Tetragonal MgLa2C2 from first principles

MgLa2C2 was modelled from MgLa2N2 (I4/mmm; itself a constructed crystal) by replacing N by C.

The geometry is from r2SCAN (VASP, 520 eV cutoff) under symmetry constraints. Single-point runs followed with the hybrid HSE06 (VASP). Values from PBEsol (VASP) and the machine-learned potential PET-OMAD-S follow a separate relaxation.

Computing times, on virtual CPUs of a shared Intel Xeon server
Method | k-points | One run
r2SCAN (VASP) | 9×9×9 | 3.1 min on 2 CPUs
PBEsol (VASP) | 9×9×9 | 1.7 min on 1 CPU
rMGGAC (VASP) | 9×9×9 | 9.2 min on 2 CPUs
HSE06 (VASP) | 8×8×8 | 9.6 min on 16 CPUs
PET-OMAD-S | n/a | under 1 s on 1 CPU
One run is the wall time to compute the 5-atom cell from scratch, at fixed geometry with those k-points, plus any analysis of its bands, orbitals and charges, which differs between methods. HSE06 (VASP) takes its exact exchange from every second k-point along each axis.

The formation energy's elemental references include diamond-cubic C. HSE06 tends to make a metal's bands too wide and its moments too large, so a GGA is often nearer to measurement. The density of states is a broadened average over interpolated bands, and can be 20% or more from the value at the Fermi level itself.

Method | Formation energy (eV/atom) | Volume per atom (Å³) | Density of states within 0.4 eV of E_F (states/eV per atom)
r2SCAN | −0.020 | 21.58 | 0.64
HSE06 | n/a | n/a | 0.37
PBEsol | 0.145 | 20.57 | 0.80
PET-OMAD-S | 0.180 | 20.91 | n/a

It has no band gap in r2SCAN, and the states at the Fermi level are mainly C p and La d. It has none in HSE06 either.

At 0 K, PET-OMAD-S finds almost no stiffness against one strain.

data_MgLa2C2
_symmetry_space_group_name_H-M 'I4/mmm'
_symmetry_Int_Tables_number 139
_cell_length_a 3.961
_cell_length_b 3.961
_cell_length_c 13.753
_cell_angle_alpha 90
_cell_angle_beta 90
_cell_angle_gamma 90
loop_
_atom_site_label
_atom_site_fract_x
_atom_site_fract_y
_atom_site_fract_z
C1 0 0 0.1554
Mg1 0 0 0
La1 0 0 0.3393